Relaxed crystal structures

PtSe (P42/mmc), relaxed in r2SCAN:
{"group": "P4_2/mmc", "cell": {"a": 3.669, "c": 6.432}, "sites": [["Pt", "2c", 0, 0.5, 0], ["Se", "2e", 0, 0, 0.25]]}

Ge3Te4 (C2/m), relaxed in r2SCAN:
{"group": "C2/m", "cell": {"a": 16.877, "b": 4.103, "c": 7.292, "beta": 116.68}, "sites": [["Ge", "4i", 0.0802, 0, 0.1014], ["Ge", "2d", 0, 0.5, 0.5], ["Te", "4i", 0.1284, 0, 0.4832], ["Te", "4i", 0.6359, 0, 0.9558]]}

Ge3Te4 (R-3m), relaxed in HSEsol:
{"group": "R-3m", "cell": {"a": 3.963, "c": 40.726}, "sites": [["Ge", "3a", 0, 0, 0], ["Ge", "6c", 0, 0, 0.2423], ["Te", "6c", 0, 0, 0.1284], ["Te", "6c", 0, 0, 0.3752]]}

Ge3Te4 (C2/m), relaxed in HSEsol:
{"group": "C2/m", "cell": {"a": 16.241, "b": 4.051, "c": 7.185, "beta": 117.18}, "sites": [["Ge", "4i", 0.083, 0, 0.1044], ["Ge", "2d", 0, 0.5, 0.5], ["Te", "4i", 0.1335, 0, 0.4905], ["Te", "4i", 0.64, 0, 0.9579]]}

KI3 (Pnma), relaxed in r2SCAN:
{"group": "Pnma", "cell": {"a": 10.688, "b": 6.63, "c": 9.754}, "sites": [["K", "4c", 0.1715, 0.25, 0.0247], ["I", "4c", 0.1271, 0.25, 0.5439], ["I", "4c", 0.3461, 0.25, 0.3465], ["I", "4c", 0.4218, 0.25, 0.7658]]}
